Relaxed surfaces of PtGaSi (F-43m)

Miller indices refer to the conventional cell with roughly a = 5.8 Å. A slab's termination, or an adsorbate's site, needn't be the most stable one. Unless it was free, the lattice is the bulk crystal's, which may come from another functional.

A (111) slab (5 Ga, 5 Pt and 5 Si atoms), relaxed in r2SCAN with the first 7 atoms held:
15
Lattice="4.1332 0 0 -2.0666 3.5794 0 0 0 29.4062" pbc="T T F"
Pt 0 2.386 11.328
Si 2.067 1.193 12.172
Ga 0 2.386 13.859
Pt 2.067 1.193 14.703
Si 0 0 15.547
Ga 2.067 1.193 17.234
Pt 0 0 18.078
Ga 2.067 1.193 7.18
Pt 0 0 8.001
Si 0 2.386 8.778
Ga 0 0 10.506
Si 0 2.386 18.973
Ga 0 0 20.611
Pt 0 2.386 21.482
Si 2.067 1.193 22.142

A (331) slab (10 Ga, 10 Pt and 10 Si atoms), relaxed in r2SCAN with the first 12 atoms held:
30
Lattice="4.1332 0 0 2.0666 9.008 0 0 0 26.9593" pbc="T T F"
Ga 2.067 2.371 11.133
Pt 4.133 0.948 11.468
Si 4.133 8.534 11.803
Ga 4.133 5.689 12.474
Pt 2.067 4.267 12.809
Si 4.133 2.845 13.144
Ga 0 0 13.815
Pt 4.133 7.586 14.15
Si 2.067 6.163 14.485
Ga 2.067 3.319 15.156
Pt 4.133 1.896 15.491
Si 2.067 0.474 15.826
Ga 2.085 1.337 7.309
Pt 2.084 8.885 7.622
Si 4.151 7.591 7.857
Ga 4.148 4.777 8.271
Pt 2.082 3.365 8.783
Si 4.147 1.923 9.081
Ga 2.073 7.985 9.911
Pt 4.14 6.598 10.158
Si 2.074 5.192 10.436
Ga 4.131 6.707 16.553
Pt 2.064 5.261 16.753
Si 4.13 3.895 17.078
Ga 4.125 0.953 17.85
Pt 4.125 8.567 18.248
Si 2.059 7.152 18.486
Pt 4.124 3.03 19.299
Ga 2.059 4.612 19.326
Si 2.057 1.69 19.511

A (110) slab (16 Ga, 16 Pt and 16 Si atoms), relaxed in r2SCAN:
48
Lattice="4.1332 0 0 0 11.6904 0 0 0 30.7527" pbc="T T F"
Ga 2.067 1.45 7.344
Si 2.067 10.347 7.441
Pt 0 11.667 7.464
Ga 0 4.609 8.982
Si 0 1.664 9.225
Pt 2.067 3.121 9.23
Si 0 7.207 9.236
Pt 2.067 8.573 9.156
Ga 0 10.006 9.296
Pt 0 0 11.193
Ga 2.067 1.47 11.182
Si 2.067 10.215 11.207
Si 2.067 4.419 11.303
Ga 2.067 7.249 11.281
Pt 0 5.815 11.406
Si 0 1.427 13.296
Pt 2.067 2.829 13.306
Si 0 7.362 13.339
Pt 2.067 8.816 13.28
Ga 0 10.261 13.31
Ga 0 4.266 13.363
Pt 0 5.843 15.337
Ga 2.067 7.3 15.327
Ga 2.067 1.455 15.426
Si 2.067 4.366 15.362
Si 2.067 10.211 15.391
Pt 0 11.688 15.415
Si 0 1.517 17.413
Ga 0 4.416 17.443
Pt 2.067 8.674 17.446
Ga 0 10.112 17.39
Pt 2.067 2.971 17.472
Si 0 7.272 17.457
Pt 0 11.661 19.347
Si 2.067 10.264 19.449
Ga 2.067 1.404 19.472
Si 2.067 4.37 19.546
Pt 0 5.845 19.559
Ga 2.067 7.316 19.57
Si 0 1.362 21.517
Ga 0 4.161 21.457
Si 0 7.509 21.528
Pt 2.067 8.967 21.523
Pt 2.067 2.728 21.597
Ga 0 10.454 21.771
Si 2.067 4.502 23.311
Pt 0 5.822 23.289
Ga 2.067 7.295 23.409

A (211) slab (10 Ga, 10 Pt and 10 Si atoms), relaxed in r2SCAN with the first 12 atoms held:
30
Lattice="4.1332 0 0 0 10.1242 0 0 0 24.9583" pbc="T T F"
Pt 2.067 0 10.689
Si 2.067 2.531 10.689
Ga 2.067 7.593 10.689
Ga 0 4.218 11.883
Pt 0 6.749 11.883
Si 0 9.28 11.883
Ga 2.067 0.844 13.076
Pt 2.067 3.375 13.076
Si 2.067 5.906 13.076
Pt 0 0 14.269
Si 0 2.531 14.269
Ga 0 7.593 14.269
Si 0 2.291 7.234
Ga 0 7.42 7.312
Pt 0 9.949 7.351
Ga 2.067 3.907 7.799
Si 2.067 9.139 8.322
Pt 2.067 6.435 8.39
Pt 0 3.352 9.494
Ga 0 0.858 9.565
Si 0 5.779 9.581
Si 2.067 9.174 15.246
Ga 2.067 4.181 15.533
Pt 2.067 6.726 15.46
Si 0 5.759 16.567
Ga 0 0.754 16.705
Pt 0 3.258 16.695
Pt 2.067 9.736 17.498
Si 2.067 2.278 17.642
Ga 0 8.015 17.773
